Relaxed structures: Hg0.4375Zn0.0625Cd0.5Te/In0.5Al0.5Sb on Zn0.0625Cd0.9375Te(110)

Each layer is strained to the substrate's lattice, and an alloy is one quasirandom cell.

Bulk Hg0.4375Zn0.0625Cd0.5Te, strained in its (110) plane (8 Cd, 7 Hg, 16 Te and 1 Zn atoms), relaxed in r2SCAN+rVV10:
32
Lattice="9.1924 0 0 0 13 0 0 0 9.1986" pbc="T T T"
Te 2.293 4.846 1.15
Cd 4.596 6.503 1.149
Hg 9.19 6.491 1.15
Hg 0.001 0.012 1.152
Te 6.896 4.841 1.15
Te 2.298 11.371 1.154
Te 6.896 11.366 1.151
Hg 4.597 12.998 1.152
Te 4.602 1.623 3.456
Hg 2.269 3.219 3.466
Cd 6.925 3.217 3.463
Te -0.001 8.132 3.455
Te 4.596 8.157 3.456
Cd 2.283 9.782 3.481
Cd 6.909 9.784 3.481
Te 9.191 1.527 3.561
Te 6.894 4.877 5.741
Cd 4.597 6.511 5.748
Cd 9.19 6.499 5.748
Te 2.192 11.479 5.744
Te 7.003 11.476 5.75
Cd 4.597 12.988 5.749
Zn 0.002 0 5.75
Te 2.298 4.884 5.751
Te 0.001 1.523 7.942
Te 4.595 1.617 8.046
Hg 2.268 3.216 8.034
Hg 6.924 3.213 8.03
Te 9.186 8.127 8.044
Te 4.601 8.152 8.041
Hg 2.281 9.784 8.018
Cd 6.908 9.787 8.018

A superlattice of the two layers (16 Al, 16 Cd, 14 Hg, 16 In, 32 Sb, 32 Te and 2 Zn atoms), relaxed in r2SCAN:
128
Lattice="9.1924 0 0 0 13 0 0 0 36.0572" pbc="T T T"
Hg 4.607 0.056 0.901
Hg 0.009 6.616 0.908
Hg 9.175 0.082 0.957
Cd 4.598 6.526 1.034
Te 6.912 4.766 1.1
Te 2.299 11.302 1.104
Te 6.888 11.267 1.082
Te 2.279 4.83 1.213
Te 4.599 1.461 3.391
Cd 6.924 3.057 3.41
Te 4.6 8.039 3.447
Te 9.187 7.984 3.443
Cd 2.268 9.643 3.434
Cd 6.922 9.648 3.437
Te 9.188 1.363 3.536
Hg 2.262 3.058 3.466
Te 2.301 4.748 5.73
Te 6.891 4.734 5.679
Cd 4.601 6.38 5.732
Cd 9.188 6.362 5.742
Te 2.197 11.351 5.693
Te 7.003 11.351 5.701
Zn 0.006 12.867 5.738
Cd 4.6 12.868 5.722
Te 0.002 1.391 7.921
Te 4.596 1.476 8.035
Hg 2.27 3.085 8.015
Hg 6.923 3.082 7.981
Te 4.603 8.027 8.015
Te 9.183 8 8.026
Hg 2.28 9.661 7.969
Cd 6.907 9.667 7.977
Te 2.297 4.721 10.322
Te 6.894 4.71 10.303
Cd 4.6 6.381 10.323
Hg 9.189 6.363 10.332
Te 2.3 11.237 10.315
Te 6.896 11.229 10.325
Hg 0.001 12.88 10.329
Hg 4.599 12.872 10.361
Hg 2.269 3.091 12.631
Cd 6.922 3.093 12.619
Te -0.001 7.989 12.649
Te 4.6 8.019 12.64
Cd 2.284 9.641 12.64
Te 9.188 1.403 12.726
Te 4.604 1.49 12.675
Cd 6.912 9.651 12.663
Te 2.307 4.707 14.945
Te 6.894 4.713 14.926
Cd 0.007 6.331 14.931
Cd 4.597 6.343 14.914
Te 2.199 11.341 14.899
Te 7.009 11.35 14.93
Zn 0.02 12.858 14.901
Cd 4.597 12.85 14.978
Te 0.004 1.428 17.081
Te 0.018 8.103 17.163
Te 4.587 8.102 17.152
Te 4.606 1.472 17.338
Cd 6.899 9.775 17.298
Hg 2.254 3.21 17.387
Hg 6.947 3.204 17.359
Hg 2.297 9.878 17.369
Sb 2.294 4.942 19.503
Sb 6.902 4.898 19.505
In 4.617 6.55 19.538
In 9.175 6.56 19.541
Sb 2.399 11.522 19.54
In 9.151 12.965 19.548
Al 4.632 0.012 19.551
Sb 6.783 11.401 19.567
Sb 4.597 1.565 21.749
Sb 9.096 8.37 21.703
Sb 9.191 1.675 21.809
In 2.337 3.295 21.78
In 6.856 3.293 21.818
Sb 4.696 8.253 21.813
In 2.332 9.871 21.815
Al 6.86 9.9 21.779
Sb 2.392 5.114 23.946
In 9.161 6.643 23.945
Al 4.622 0.044 23.97
Al 9.16 0.059 23.955
Al 4.624 6.648 23.971
Sb 6.892 11.499 23.965
Sb 6.795 5.018 24.069
Sb 2.294 11.602 24.067
Sb 9.095 1.754 26.042
Sb 4.691 1.662 26.13
In 2.323 3.298 26.118
Al 6.865 3.303 26.136
Sb 0 8.449 26.129
Sb 4.595 8.357 26.056
Al 2.322 9.897 26.142
Al 6.869 9.889 26.134
Al 4.621 0.045 28.294
In 9.164 0.046 28.316
Sb 6.891 4.899 28.287
In 4.623 6.628 28.321
In 9.157 6.631 28.301
Sb 2.392 11.503 28.284
Sb 2.293 4.999 28.365
Sb 6.795 11.416 28.357
Sb 4.594 1.552 30.52
Sb 9.094 8.367 30.528
In 2.332 3.293 30.615
In 6.862 3.282 30.618
Sb 4.696 8.258 30.644
In 2.329 9.885 30.62
Al 6.862 9.89 30.589
Sb 0.003 1.647 30.655
Al 4.621 0.039 32.739
Al 9.162 0.044 32.799
Sb 2.391 5.14 32.77
In 9.155 6.644 32.756
Al 4.628 6.673 32.81
Sb 6.89 11.493 32.778
Sb 6.796 5.027 32.867
Sb 2.299 11.592 32.904
Sb 4.695 1.736 34.808
Sb 9.09 1.764 34.854
In 2.31 3.284 34.892
Al 6.875 3.321 34.938
Sb 4.593 8.309 34.928
Sb 9.191 8.432 34.927
Al 6.856 9.828 34.918
Al 2.333 9.842 34.954
